Relaxed structures from a DFT study of Mo on Si's site paired with one Si vacancy in Mo5Si3 (I4/mcm)

They can include metastable forms and reference structures, such as a clean host or a free molecule. Learned potentials proposed many of the starting structures, and made any amorphous part.

A periodic cell (Mo81Si46), relaxed in r2SCAN:
127
Lattice="9.6412 -9.6412 0 -9.6412 -9.6412 0 9.6412 0 -9.7875" pbc="T T T"
Mo 10.408 -17.127 -9.771
Mo 12.307 -15.227 -9.771
Mo 6.953 -13.747 -9.757
Mo 13.707 -12.298 -9.77
Mo 8.927 -11.773 -9.757
Mo 2.166 -10.391 -9.779
Mo 17.119 -8.886 -9.77
Si 3.23 -8.05 -9.776
Mo 5.571 -6.986 -9.779
Si 8.046 -16.063 -9.735
Si 11.243 -12.866 -9.735
Si 6.461 -11.281 -9.692
Si 4.781 -14.473 -8.584
Si 0.005 -9.653 -8.567
Mo 14.472 -9.65 -8.583
Si 9.654 -9.601 -8.584
Si 4.833 -4.825 -8.567
Mo 9.634 -4.813 -8.615
Mo 4.835 -9.655 -8.548
Mo 9.642 -14.462 -8.39
Mo 8.916 -17.142 -7.356
Mo 6.931 -15.254 -7.375
Mo 2.639 -13.712 -7.356
Mo 12.322 -13.735 -7.356
Mo 0.728 -11.811 -7.352
Mo 10.434 -11.751 -7.375
Mo 11.807 -8.892 -7.352
Mo 8.892 -7.459 -7.356
Mo 13.714 -6.986 -7.352
Si 11.24 -6.418 -7.355
Mo 6.991 -5.548 -7.351
Si 8.033 -3.212 -7.357
Si 6.422 -17.693 -7.338
Mo 5.479 -12.343 -7.322
Si 3.194 -11.246 -7.338
Si 12.873 -11.241 -7.338
Mo 7.523 -10.299 -7.322
Mo 2.155 -8.876 -7.341
Si 6.426 -8.014 -7.338
Mo 4.056 -6.975 -7.341
Mo 5.566 -2.662 -7.348
Mo 7.483 -0.745 -7.348
Mo 8.013 -12.834 -7.186
Si 1.549 -6.369 -7.156
Si 4.768 -14.503 -6.123
Si 0 -9.66 -6.12
Mo 4.829 -9.649 -6.105
Si 9.683 -9.588 -6.123
Mo 14.466 -9.645 -6.12
Si 4.84 -4.819 -6.12
Mo 9.634 -4.813 -6.125
Si 8.11 -16.046 -5.091
Si 11.226 -12.93 -5.091
Mo 5.59 -16.648 -4.89
Mo 2.644 -15.206 -4.883
Mo 6.904 -13.872 -4.888
Si 1.591 -12.857 -4.891
Mo 4.039 -12.333 -4.879
Mo -0.749 -11.808 -4.888
Mo 9.052 -11.723 -4.888
Mo 6.564 -11.384 -4.858
Mo 2.151 -10.379 -4.893
Mo 11.828 -10.409 -4.891
Mo -2.161 -8.895 -4.903
Mo 7.513 -8.859 -4.878
Si 3.22 -8.04 -4.911
Si 12.854 -8.032 -4.894
Mo 0.744 -7.488 -4.885
Mo 10.386 -7.464 -4.883
Mo 5.559 -6.97 -4.893
Si 8.037 -6.411 -4.891
Mo 2.669 -5.564 -4.885
Mo 6.988 -4.071 -4.888
Mo 4.075 -2.659 -4.903
Si 6.431 -1.61 -4.895
Mo -0.031 -4.789 -3.867
Si 4.784 -14.498 -3.655
Si -0.009 -9.651 -3.672
Mo -4.813 -9.648 -3.668
Mo 4.821 -9.64 -3.68
Si 9.678 -9.604 -3.655
Si 4.831 -4.811 -3.672
Mo -0.012 -14.449 -3.632
Si 7.991 -12.811 -2.618
Mo -2.159 -10.391 -2.45
Mo 2.152 -8.88 -2.46
Si -3.216 -8.044 -2.451
Mo -0.766 -7.475 -2.477
Mo 4.06 -6.972 -2.46
Si 1.576 -6.395 -2.508
Mo 2.655 -4.054 -2.477
Si 3.224 -1.603 -2.451
Mo 2.172 -18.537 -2.438
Mo 4.076 -16.633 -2.438
Si 1.598 -16.059 -2.403
Mo 2.643 -13.726 -2.426
Si -1.606 -12.855 -2.364
Mo -4.07 -12.302 -2.45
Mo 5.5 -12.328 -2.44
Mo 0.74 -11.809 -2.447
Si 3.196 -11.245 -2.449
Mo 7.508 -10.319 -2.44
Si 6.426 -8.016 -2.448
Mo 8.906 -7.463 -2.426
Mo -2.665 -5.589 -2.422
Mo 6.989 -5.56 -2.447
Mo 0.769 -2.155 -2.422
Mo -0.034 -4.785 -1.355
Si 4.809 -14.476 -1.214
Mo -4.796 -9.665 -1.211
Si 0.003 -9.632 -1.235
Mo 4.824 -9.644 -1.24
Si 9.656 -9.629 -1.214
Si 4.812 -4.822 -1.235
Mo -0.006 -14.455 -1.116
Si -1.603 -6.416 -0.052
Si 1.597 -3.217 -0.052
Mo -5.571 -12.304 -0.036
Si 6.436 -11.256 -0.048
Mo 2.166 -10.377 -0.012
Mo -2.157 -8.89 -0.036
Si 3.208 -8.027 -0.014
Mo 0.735 -7.461 -0.035
Mo 5.557 -6.986 -0.012
Mo 2.641 -5.554 -0.035
Mo -2.656 -4.076 -0.019
Mo -0.744 -2.164 -0.019

A periodic cell (Mo81Si46), relaxed in r2SCAN:
127
Lattice="9.6412 -9.6412 0 -9.6412 -9.6412 0 9.6412 0 -9.7875" pbc="T T T"
Mo 12.294 -15.227 -9.757
Mo 13.7 -12.297 -9.754
Mo 8.879 -11.799 -9.768
Mo 11.807 -10.393 -9.777
Mo 17.122 -8.88 -9.767
Si 3.229 -8.043 -9.777
Mo 5.572 -6.98 -9.776
Mo 6.986 -4.071 -9.786
Si 8.04 -16.056 -9.698
Si 11.225 -12.873 -9.719
Si 6.428 -11.239 -9.741
Si 4.786 -14.45 -8.591
Si 0.018 -9.665 -8.576
Mo 4.83 -9.645 -8.553
Si 9.644 -9.621 -8.573
Mo 14.493 -9.625 -8.565
Si 4.83 -4.827 -8.563
Mo 9.631 -4.822 -8.614
Mo 9.594 -14.45 -8.356
Mo 8.978 -17.174 -7.372
Mo 6.923 -15.119 -7.389
Mo 2.631 -13.719 -7.361
Mo 12.312 -13.73 -7.351
Mo 0.74 -11.815 -7.351
Mo 10.368 -11.796 -7.361
Mo 8.898 -7.46 -7.356
Mo 13.711 -6.975 -7.378
Si 11.241 -6.423 -7.353
Mo 6.988 -5.563 -7.351
Si 8.036 -3.217 -7.354
Mo 7.488 -0.75 -7.37
Si 6.475 -17.627 -7.262
Mo 5.513 -12.315 -7.346
Si 3.2 -11.248 -7.345
Si 12.863 -11.242 -7.337
Mo 7.512 -10.335 -7.332
Mo 2.169 -8.879 -7.347
Mo 11.81 -8.896 -7.349
Si 6.426 -8.023 -7.34
Mo 4.053 -6.974 -7.333
Mo 5.568 -2.658 -7.345
Si 1.547 -6.354 -7.158
Si 8.042 -12.847 -7.083
Si 4.758 -14.463 -6.14
Si 0.019 -9.671 -6.124
Mo 4.833 -9.65 -6.106
Si 9.667 -9.596 -6.128
Mo 14.477 -9.633 -6.13
Si 4.84 -4.816 -6.119
Mo 9.632 -4.821 -6.123
Mo 8.013 -16.123 -5.081
Si 11.218 -12.933 -5.088
Mo 5.48 -16.603 -4.905
Mo 2.642 -15.218 -4.886
Mo 6.917 -13.829 -4.891
Si 1.585 -12.864 -4.883
Mo 4.036 -12.334 -4.891
Mo -0.757 -11.811 -4.889
Mo 9.042 -11.741 -4.883
Mo 6.546 -11.377 -4.892
Mo 2.153 -10.388 -4.889
Mo 11.817 -10.415 -4.899
Mo -2.136 -8.985 -4.901
Mo 7.508 -8.864 -4.891
Si 3.237 -8.055 -4.896
Si 12.837 -8.043 -4.896
Mo 0.803 -7.53 -4.864
Mo 10.376 -7.465 -4.885
Mo 5.557 -6.968 -4.891
Si 8.033 -6.419 -4.888
Mo 2.682 -5.566 -4.885
Mo 6.987 -4.09 -4.887
Mo 4.069 -2.659 -4.902
Si 6.425 -1.626 -4.897
Mo -0.019 -4.816 -3.857
Si 0.007 -9.674 -3.659
Mo 4.833 -9.656 -3.672
Mo -4.808 -9.634 -3.673
Si 9.669 -9.606 -3.659
Si 4.832 -4.812 -3.671
Mo -0.009 -14.463 -3.625
Si 4.77 -14.473 -3.649
Si 8 -12.811 -2.6
Mo -4.071 -12.295 -2.453
Si -3.183 -8.005 -2.522
Mo -0.718 -7.501 -2.481
Si 1.594 -6.406 -2.497
Mo 2.662 -4.059 -2.471
Si 3.226 -1.596 -2.456
Mo 2.171 -18.535 -2.445
Mo 4.078 -16.622 -2.418
Si 1.6 -16.062 -2.399
Mo 2.637 -13.729 -2.419
Si -1.603 -12.86 -2.403
Mo 5.501 -12.318 -2.436
Mo 0.728 -11.816 -2.426
Si 3.193 -11.254 -2.436
Mo -2.158 -10.387 -2.423
Mo 7.506 -10.325 -2.444
Mo 2.164 -8.899 -2.438
Si 6.427 -8.019 -2.439
Mo 8.904 -7.462 -2.425
Mo 4.071 -6.976 -2.448
Mo 6.988 -5.556 -2.43
Mo -2.685 -5.541 -2.448
Mo 0.761 -2.15 -2.438
Mo -0.031 -4.798 -1.349
Si 4.806 -14.465 -1.207
Mo -4.793 -9.629 -1.228
Si 0.007 -9.645 -1.219
Mo 4.827 -9.649 -1.228
Si 9.651 -9.633 -1.22
Si 4.814 -4.818 -1.235
Mo -0.013 -14.465 -1.1
Si -1.604 -6.42 -0.082
Si 1.594 -3.22 -0.054
Mo 0.774 -17.119 -0.002
Mo -2.668 -13.687 -0.02
Mo -5.578 -12.294 -0.037
Si 6.437 -11.254 -0.04
Mo -7.474 -10.389 -0.007
Mo -2.157 -8.88 -0.02
Si 3.214 -8.031 -0.009
Mo 0.746 -7.466 -0.013
Mo 5.57 -6.978 -0.008
Mo 2.644 -5.559 -0.036
Mo -0.742 -2.166 -0.02

A periodic cell (Mo81Si46), relaxed in r2SCAN:
127
Lattice="9.6412 -9.6412 0 -9.6412 -9.6412 0 9.6412 0 -9.7875" pbc="T T T"
Si 8.035 -16.069 -9.782
Mo 12.3 -15.206 -9.768
Mo 13.694 -12.296 -9.777
Mo 8.877 -11.795 -9.763
Si 6.428 -11.252 -9.765
Mo 11.802 -10.4 -9.784
Mo 17.116 -8.885 -9.781
Si 3.206 -8.037 -9.766
Mo 10.392 -7.467 -9.786
Mo 5.557 -6.982 -9.775
Mo 6.981 -4.074 -9.784
Si 11.241 -3.213 -9.768
Si 4.815 -14.47 -8.58
Mo 9.619 -14.434 -8.561
Si -0.008 -9.622 -8.569
Si 9.654 -9.625 -8.571
Mo 14.465 -9.642 -8.58
Si 4.821 -4.816 -8.561
Mo 9.64 -4.811 -8.555
Mo 4.806 -9.673 -8.547
Mo 6.979 -15.205 -7.374
Mo 5.511 -12.311 -7.386
Mo 0.675 -11.783 -7.391
Mo 10.387 -11.798 -7.367
Mo 2.142 -8.886 -7.39
Si 6.432 -17.67 -7.338
Mo 8.908 -17.136 -7.331
Mo 2.67 -13.743 -7.338
Mo 12.301 -13.721 -7.339
Si 12.855 -11.251 -7.346
Mo 7.512 -10.318 -7.338
Mo 11.812 -8.896 -7.349
Si 6.419 -8.025 -7.344
Mo 8.901 -7.463 -7.342
Mo 4.077 -6.979 -7.331
Mo 13.721 -6.982 -7.342
Si 1.604 -6.422 -7.347
Si 11.255 -6.424 -7.338
Mo 6.983 -5.564 -7.343
Si 8.008 -3.211 -7.342
Mo 5.557 -2.657 -7.343
Mo 7.484 -0.726 -7.344
Si 7.992 -12.809 -7.248
Si 3.139 -11.248 -7.171
Si 4.817 -14.481 -6.133
Mo 9.634 -14.459 -6.123
Si 0.087 -9.687 -6.1
Mo 4.846 -9.66 -6.108
Si 9.671 -9.618 -6.125
Mo 14.459 -9.639 -6.125
Si 4.814 -4.825 -6.119
Mo 9.684 -4.764 -6.1
Si 3.211 -17.655 -4.896
Mo 5.579 -16.633 -4.896
Mo 2.659 -15.142 -4.895
Mo 6.978 -13.861 -4.896
Mo 1.717 -12.479 -4.896
Mo 4.171 -12.308 -4.896
Mo -0.819 -11.787 -4.896
Mo 9.047 -11.792 -4.896
Mo 6.591 -11.382 -4.895
Mo 11.817 -10.396 -4.896
Mo -2.147 -8.92 -4.896
Mo 7.521 -8.842 -4.895
Si 3.147 -8.175 -4.896
Mo 0.766 -7.511 -4.896
Mo 10.393 -7.47 -4.896
Mo 5.534 -6.992 -4.896
Si -1.584 -6.482 -4.896
Si 8.057 -6.393 -4.896
Mo 2.666 -5.597 -4.896
Mo 6.954 -4.1 -4.896
Si 1.65 -3.239 -4.896
Mo 4.09 -2.667 -4.896
Si 6.408 -1.605 -4.896
Si 4.817 -14.482 -3.658
Mo 0.042 -14.405 -3.691
Si 0.087 -9.688 -3.691
Mo 4.846 -9.66 -3.683
Mo -4.824 -9.639 -3.666
Si 9.671 -9.618 -3.666
Mo -0.007 -4.817 -3.668
Si 4.814 -4.825 -3.672
Si 3.139 -11.248 -2.619
Si 1.614 -16.065 -2.453
Mo 2.67 -13.743 -2.453
Si 7.992 -12.809 -2.543
Mo 7.512 -10.318 -2.452
Si -3.209 -8.029 -2.453
Mo -0.734 -7.494 -2.46
Mo 4.077 -6.979 -2.46
Mo 2.66 -4.079 -2.452
Mo 2.171 -18.537 -2.442
Mo 4.08 -16.624 -2.449
Si -1.633 -12.853 -2.45
Mo -4.084 -12.298 -2.448
Mo 5.511 -12.311 -2.405
Mo 0.675 -11.783 -2.4
Mo -2.157 -10.367 -2.447
Mo 2.142 -8.886 -2.401
Si 6.42 -8.025 -2.447
Mo 8.901 -7.463 -2.449
Si 1.604 -6.422 -2.444
Mo -2.663 -5.564 -2.417
Mo 6.983 -5.564 -2.448
Mo 0.746 -2.157 -2.424
Si 3.214 -1.61 -2.445
Mo -0.001 -14.453 -1.236
Si 4.815 -14.469 -1.211
Mo 4.806 -9.673 -1.244
Mo -4.818 -9.642 -1.211
Si -0.009 -9.622 -1.222
Si 9.655 -9.625 -1.22
Mo -0.022 -4.793 -1.23
Si 4.821 -4.816 -1.23
Mo 0.751 -17.108 -0.006
Mo -2.661 -13.715 -0.007
Si 1.599 -12.854 -0.023
Mo -5.588 -12.296 -0.014
Si 6.428 -11.252 -0.026
Mo -7.48 -10.4 -0.007
Mo -2.166 -8.885 -0.01
Si 3.206 -8.037 -0.025
Mo 5.556 -6.982 -0.016
Si -1.607 -6.428 -0.009
Mo 2.659 -5.565 -0.024
Mo -0.764 -2.153 -0.028

A periodic cell (Mo81Si46), relaxed in r2SCAN:
127
Lattice="9.6412 -9.6412 0 -9.6412 -9.6412 0 9.6412 0 -9.7875" pbc="T T T"
Mo 12.293 -15.199 -9.767
Si 11.241 -12.84 -9.768
Si 6.424 -11.243 -9.783
Si 16.075 -11.232 -9.755
Mo 11.8 -10.378 -9.785
Mo 17.129 -8.888 -9.774
Si 12.847 -8.026 -9.782
Mo 5.562 -6.984 -9.776
Si 8.034 -6.434 -9.771
Mo 6.987 -4.073 -9.765
Mo 13.713 -12.292 -9.745
Si 4.824 -14.456 -8.582
Mo 9.635 -14.454 -8.565
Si 0.003 -9.64 -8.566
Mo 4.819 -9.631 -8.559
Si 9.635 -9.647 -8.566
Mo 14.458 -9.629 -8.565
Si 4.821 -4.823 -8.551
Mo 9.642 -4.822 -8.565
Mo 6.987 -15.188 -7.372
Mo 2.656 -13.725 -7.373
Mo 5.536 -12.277 -7.379
Si 3.195 -11.245 -7.387
Mo 13.727 -6.973 -7.354
Si 1.613 -6.434 -7.35
Si 11.253 -6.439 -7.351
Si 6.438 -17.666 -7.341
Mo 8.905 -17.124 -7.34
Mo 12.302 -13.719 -7.329
Si 8.018 -12.826 -7.328
Mo 0.736 -11.797 -7.343
Mo 10.377 -11.798 -7.339
Si 12.848 -11.246 -7.331
Mo 7.469 -10.365 -7.35
Mo 2.171 -8.9 -7.341
Mo 11.791 -8.899 -7.335
Si 6.434 -8.028 -7.342
Mo 8.899 -7.488 -7.348
Mo 4.084 -6.995 -7.331
Mo 6.981 -5.565 -7.328
Si 8.033 -3.209 -7.335
Mo 5.566 -2.659 -7.326
Mo 7.484 -0.741 -7.338
Si 4.833 -14.432 -6.165
Mo 9.65 -14.472 -6.126
Mo 4.902 -9.717 -6.098
Si 9.613 -9.652 -6.119
Si 0 -9.636 -6.124
Mo 14.458 -9.634 -6.118
Si 4.819 -4.823 -6.115
Mo 9.643 -4.825 -6.123
Mo 4.075 -12.203 -4.957
Si 3.201 -17.662 -4.893
Mo 5.551 -16.626 -4.9
Mo 2.647 -15.192 -4.905
Mo 7.075 -13.749 -4.948
Si 1.619 -12.859 -4.899
Si 11.239 -12.853 -4.896
Mo -0.732 -11.798 -4.896
Mo 8.866 -11.813 -4.902
Mo 2.147 -10.379 -4.903
Mo 11.785 -10.381 -4.894
Mo -2.154 -8.902 -4.9
Mo 7.427 -8.933 -4.898
Si 3.258 -8.076 -4.895
Mo 0.767 -7.484 -4.896
Mo 10.361 -7.503 -4.898
Mo 5.574 -6.985 -4.896
Si -1.606 -6.448 -4.893
Si 8.036 -6.449 -4.898
Mo 2.669 -5.588 -4.899
Mo 6.981 -4.086 -4.897
Mo 4.066 -2.66 -4.897
Si 6.431 -1.611 -4.895
Mo -0.006 -14.468 -3.672
Mo 4.866 -14.309 -3.689
Mo 4.897 -9.724 -3.699
Si 9.61 -9.652 -3.677
Mo -4.824 -9.646 -3.672
Si 0.001 -9.638 -3.672
Mo 0.015 -4.837 -3.671
Si 4.819 -4.821 -3.673
Mo 2.145 -18.552 -2.451
Si 1.619 -16.085 -2.461
Si -1.609 -12.849 -2.452
Si 8.014 -12.844 -2.495
Mo -4.081 -12.302 -2.452
Mo -2.157 -10.381 -2.45
Mo 2.173 -8.911 -2.455
Si -3.204 -8.025 -2.454
Si 6.433 -8.028 -2.451
Mo 4.086 -6.993 -2.453
Mo 6.98 -5.561 -2.451
Mo 2.66 -4.083 -2.454
Mo 0.723 -2.159 -2.454
Si 3.201 -1.611 -2.452
Mo 4.091 -16.641 -2.437
Mo 2.612 -13.735 -2.389
Mo 0.741 -11.794 -2.448
Si 3.203 -11.257 -2.436
Mo 7.471 -10.367 -2.442
Mo -0.724 -7.491 -2.448
Mo 8.902 -7.486 -2.444
Si 1.617 -6.438 -2.435
Mo -2.63 -5.553 -2.411
Mo 5.547 -12.236 -2.35
Mo -0.002 -14.469 -1.224
Si 4.817 -14.462 -1.185
Mo -4.82 -9.64 -1.22
Si 0.005 -9.645 -1.224
Mo 4.816 -9.629 -1.228
Si 9.633 -9.647 -1.224
Mo -0.005 -4.813 -1.223
Si 4.821 -4.824 -1.234
Mo 0.741 -17.127 -0.004
Si -1.612 -16.069 0.001
Mo -2.66 -13.71 -0.017
Mo -5.573 -12.304 -0.029
Mo -0.752 -11.8 -0.004
Mo -7.485 -10.381 -0.007
Mo -2.152 -8.895 -0.017
Si -6.438 -8.029 -0.009
Mo 0.742 -7.487 -0.002
Mo 5.563 -6.981 -0.01
Mo 2.66 -5.562 -0.013
Si 1.605 -3.206 -0.01
Mo -0.748 -2.157 -0.001

A periodic cell (Mo81Si46), relaxed in r2SCAN:
127
Lattice="9.6412 -9.6412 0 -9.6412 -9.6412 0 9.6412 0 -9.7875" pbc="T T T"
Mo 12.29 -15.2 -9.758
Si 11.227 -12.839 -9.75
Si 6.431 -11.249 -9.766
Mo 2.169 -10.392 -9.781
Mo 17.131 -8.879 -9.76
Si 12.841 -8.021 -9.784
Mo 6.969 -4.075 -9.772
Mo 13.694 -12.29 -9.716
Si 16.085 -11.227 -9.725
Si 4.818 -14.482 -8.595
Mo 9.618 -14.45 -8.562
Si 0.013 -9.652 -8.56
Mo 4.813 -9.637 -8.563
Si 9.636 -9.639 -8.571
Mo 14.459 -9.627 -8.556
Si 4.82 -4.822 -8.562
Mo 9.626 -4.821 -8.572
Mo 6.977 -15.213 -7.401
Mo 2.662 -13.746 -7.388
Mo 5.503 -12.317 -7.439
Mo 10.371 -11.798 -7.355
Mo 2.166 -8.892 -7.361
Mo 8.887 -7.479 -7.35
Mo 13.732 -6.984 -7.352
Si 11.248 -6.447 -7.368
Si 6.44 -17.674 -7.31
Mo 8.908 -17.142 -7.339
Mo 12.3 -13.72 -7.33
Si 7.989 -12.814 -7.288
Mo 0.769 -11.811 -7.32
Si 3.22 -11.261 -7.306
Si 12.846 -11.247 -7.333
Mo 7.484 -10.334 -7.339
Mo 11.792 -8.904 -7.335
Si 6.42 -8.028 -7.339
Mo 4.082 -6.975 -7.338
Si 1.607 -6.429 -7.345
Mo 6.98 -5.564 -7.334
Si 8.041 -3.208 -7.337
Mo 5.569 -2.661 -7.324
Mo 7.497 -0.747 -7.337
Si 4.802 -14.426 -6.176
Mo 9.63 -14.469 -6.127
Si 0.03 -9.66 -6.112
Mo 4.811 -9.655 -6.101
Si 9.643 -9.631 -6.128
Mo 14.469 -9.643 -6.114
Si 4.82 -4.817 -6.117
Mo 9.668 -4.815 -6.122
Mo 7.04 -13.915 -4.963
Mo 5.544 -16.591 -4.87
Mo 2.66 -15.206 -4.923
Si 11.245 -12.851 -4.9
Si 1.717 -12.842 -4.874
Mo -0.715 -11.818 -4.894
Mo 8.912 -11.769 -4.896
Mo 6.378 -11.512 -4.89
Si -3.193 -11.263 -4.893
Mo 2.201 -10.364 -4.888
Mo 11.797 -10.404 -4.894
Mo -2.147 -8.93 -4.892
Mo 7.48 -8.915 -4.898
Si 3.218 -8.005 -4.894
Si 12.856 -8.035 -4.901
Mo 0.77 -7.508 -4.896
Mo 10.375 -7.497 -4.904
Mo 5.557 -6.971 -4.895
Si -1.584 -6.515 -4.888
Si 8.037 -6.438 -4.904
Mo 2.657 -5.541 -4.897
Mo 6.982 -4.089 -4.898
Mo 4.085 -2.653 -4.895
Mo 0.015 -14.462 -3.677
Mo 4.705 -13.989 -3.742
Si 0.021 -9.655 -3.674
Mo -4.81 -9.638 -3.67
Mo 4.804 -9.644 -3.671
Si 9.652 -9.627 -3.668
Mo -0.007 -4.827 -3.676
Si 4.819 -4.812 -3.675
Mo 2.168 -18.542 -2.458
Mo 4.096 -16.594 -2.486
Si 1.608 -16.106 -2.47
Si -1.597 -12.847 -2.455
Si 8.003 -12.815 -2.54
Mo -4.075 -12.3 -2.453
Mo 0.769 -11.792 -2.459
Si 3.222 -11.276 -2.475
Mo 7.507 -10.324 -2.464
Si -3.201 -8.011 -2.468
Si 6.424 -8.027 -2.454
Mo 4.082 -6.968 -2.452
Mo 6.98 -5.559 -2.454
Mo -2.682 -5.521 -2.466
Mo 2.656 -4.076 -2.45
Mo -2.153 -10.387 -2.446
Mo 2.162 -8.892 -2.429
Mo -0.734 -7.491 -2.448
Mo 8.897 -7.473 -2.447
Si 1.606 -6.426 -2.439
Mo 0.736 -2.152 -2.438
Si 3.213 -1.605 -2.449
Mo 2.573 -13.774 -2.349
Mo 5.563 -12.224 -2.235
Mo -0.008 -14.468 -1.222
Si 4.802 -14.461 -1.231
Mo -4.807 -9.635 -1.223
Si 0.002 -9.645 -1.226
Mo 4.812 -9.627 -1.21
Si 9.65 -9.635 -1.217
Mo -0.025 -4.802 -1.232
Si 4.82 -4.821 -1.236
Mo 0.746 -17.122 0
Si -1.612 -16.07 -0.003
Mo -2.659 -13.712 -0.03
Mo -5.584 -12.302 -0.041
Mo -0.755 -11.799 -0.005
Mo 2.157 -10.382 -0.005
Mo -2.163 -8.884 -0.025
Si -6.431 -8.026 -0.028
Mo 0.731 -7.48 -0.003
Mo -4.085 -6.971 -0.005
Mo 5.564 -6.986 -0.013
Si -1.622 -6.423 -0.025
Mo 2.647 -5.558 -0.016
Si 1.594 -3.208 -0.004
Mo -0.746 -2.156 -0.001

A periodic cell (Mo81Si46), relaxed in r2SCAN:
127
Lattice="9.6412 -9.6412 0 -9.6412 -9.6412 0 9.6412 0 -9.7875" pbc="T T T"
Mo 6.97 -13.714 -9.754
Mo 13.723 -12.307 -9.778
Mo 8.887 -11.803 -9.776
Mo 11.799 -10.377 -9.786
Mo 17.115 -8.884 -9.76
Mo 10.381 -7.476 -9.782
Mo 15.188 -6.971 -9.771
Mo 12.303 -5.544 -9.768
Si 11.252 -3.201 -9.761
Si 8.017 -16.063 -9.747
Si 6.428 -11.255 -9.712
Si 12.848 -8.015 -9.744
Mo 9.623 -14.437 -8.556
Si -0.001 -9.647 -8.569
Mo 4.819 -9.628 -8.574
Si 9.635 -9.636 -8.57
Mo 14.47 -9.639 -8.563
Si 4.828 -4.82 -8.612
Mo 9.632 -4.82 -8.569
Si 4.816 -14.467 -8.451
Mo 12.317 -13.723 -7.36
Mo 10.396 -11.803 -7.374
Si 12.857 -11.257 -7.351
Si 3.176 -11.223 -7.41
Mo 2.147 -8.873 -7.369
Si 6.422 -8.019 -7.351
Mo 8.88 -7.478 -7.357
Mo 4.089 -6.96 -7.364
Si 1.618 -6.425 -7.373
Si 11.243 -6.449 -7.361
Mo 6.982 -5.553 -7.36
Si 8.035 -3.209 -7.352
Mo 5.569 -2.664 -7.364
Mo 7.488 -0.755 -7.358
Si 6.435 -17.672 -7.323
Mo 8.893 -17.115 -7.342
Mo 6.941 -15.187 -7.291
Mo 2.679 -13.766 -7.305
Mo 5.425 -12.341 -7.262
Mo 0.762 -11.816 -7.324
Mo 7.483 -10.338 -7.318
Mo 11.809 -8.902 -7.328
Si 7.98 -12.812 -7.248
Mo 13.754 -6.931 -7.244
Mo 9.679 -14.469 -6.127
Mo 14.48 -9.666 -6.12
Si -0.002 -9.639 -6.128
Mo 4.807 -9.61 -6.127
Si 9.652 -9.64 -6.135
Si 4.829 -4.815 -6.134
Mo 9.639 -4.817 -6.118
Mo 5.563 -16.623 -4.896
Mo 2.517 -15.338 -4.896
Mo 4.64 -14.154 -4.894
Mo 7.143 -13.902 -4.896
Si 1.699 -12.847 -4.896
Mo -0.721 -11.812 -4.896
Si 4.067 -11.809 -4.897
Mo 9.029 -11.782 -4.896
Mo 6.533 -11.488 -4.895
Si -3.183 -11.269 -4.896
Mo 11.811 -10.419 -4.896
Mo 2.123 -10.348 -4.896
Mo -2.152 -8.934 -4.896
Mo 7.485 -8.887 -4.896
Si 12.858 -8.088 -4.896
Si 3.212 -8.02 -4.896
Mo 0.767 -7.481 -4.896
Mo 10.337 -7.528 -4.896
Mo 5.551 -6.957 -4.896
Si -1.564 -6.519 -4.896
Si 8.019 -6.427 -4.896
Mo 2.688 -5.554 -4.896
Mo 6.976 -4.09 -4.896
Si 1.656 -3.234 -4.896
Mo 4.115 -2.664 -4.896
Mo -0.002 -14.458 -3.673
Mo -4.802 -9.666 -3.671
Si -0.002 -9.639 -3.664
Mo 4.807 -9.611 -3.664
Si 9.652 -9.64 -3.656
Mo 0.037 -4.827 -3.664
Si 4.829 -4.815 -3.657
Mo 2.168 -18.543 -2.463
Mo 4.112 -16.573 -2.547
Mo 2.679 -13.766 -2.486
Si 7.98 -12.812 -2.544
Mo 5.426 -12.341 -2.529
Mo 0.762 -11.816 -2.467
Mo 7.484 -10.338 -2.473
Si -3.206 -8.031 -2.468
Mo -2.7 -5.545 -2.501
Si 1.602 -16.09 -2.431
Si -1.606 -12.851 -2.44
Mo -4.072 -12.306 -2.428
Si 3.176 -11.224 -2.381
Mo -2.154 -10.396 -2.433
Mo 2.147 -8.873 -2.422
Si 6.422 -8.019 -2.441
Mo -0.748 -7.474 -2.449
Mo 8.88 -7.478 -2.434
Mo 4.089 -6.96 -2.427
Si 1.617 -6.425 -2.418
Mo 6.982 -5.553 -2.432
Mo 2.675 -4.082 -2.432
Mo 0.755 -2.162 -2.417
Si 3.216 -1.616 -2.44
Si 4.816 -14.467 -1.34
Mo -0.009 -14.461 -1.222
Mo -4.813 -9.639 -1.228
Si -0.001 -9.647 -1.222
Mo 4.819 -9.628 -1.218
Si 9.635 -9.636 -1.222
Mo -0.018 -4.796 -1.235
Si 4.828 -4.82 -1.179
Si 6.428 -11.255 -0.079
Mo 0.74 -17.117 -0.009
Mo 2.662 -15.185 -0.024
Si 1.611 -12.842 -0.03
Mo -5.559 -12.307 -0.013
Mo -7.483 -10.377 -0.006
Mo -2.167 -8.884 -0.031
Si -6.434 -8.015 -0.047
Mo -4.094 -6.971 -0.02
Si -1.624 -6.422 -0.045
Mo -2.672 -4.072 -0.038
Mo -0.754 -2.161 -0.015
